Relaxed structures from a DFT study of the 180° domain wall on (11-20) in wurtzite ZnSe

They can include metastable forms and reference structures, such as a clean host or a free molecule. Learned potentials proposed many of the starting structures, and made any amorphous part.

The unit cell (ZnSe), relaxed in r2SCAN+rVV10:
{"group": "P6_3mc", "cell": {"a": 3.981, "c": 6.546}, "sites": [["Se", "2b", "1/3", "2/3", 0.4369], ["Zn", "2b", "1/3", "2/3", 0.0631]]}

The unit cell (ZnSe), relaxed in LDA:
{"group": "P6_3mc", "cell": {"a": 3.929, "c": 6.461}, "sites": [["Se", "2b", "1/3", "2/3", 0.4369], ["Zn", "2b", "1/3", "2/3", 0.0631]]}

The unit cell (ZnSe), relaxed in HSE06:
{"group": "P6_3mc", "cell": {"a": 4.027, "c": 6.605}, "sites": [["Se", "2b", "1/3", "2/3", 0.4372], ["Zn", "2b", "1/3", "2/3", 0.0628]]}

The unit cell (ZnSe), relaxed in r2SCAN:
{"group": "P6_3mc", "cell": {"a": 4.0, "c": 6.573}, "sites": [["Se", "2b", "1/3", "2/3", 0.437], ["Zn", "2b", "1/3", "2/3", 0.063]]}

The unit cell (ZnSe), relaxed in PBEsol:
{"group": "P6_3mc", "cell": {"a": 3.976, "c": 6.534}, "sites": [["Se", "2b", "1/3", "2/3", 0.437], ["Zn", "2b", "1/3", "2/3", 0.063]]}
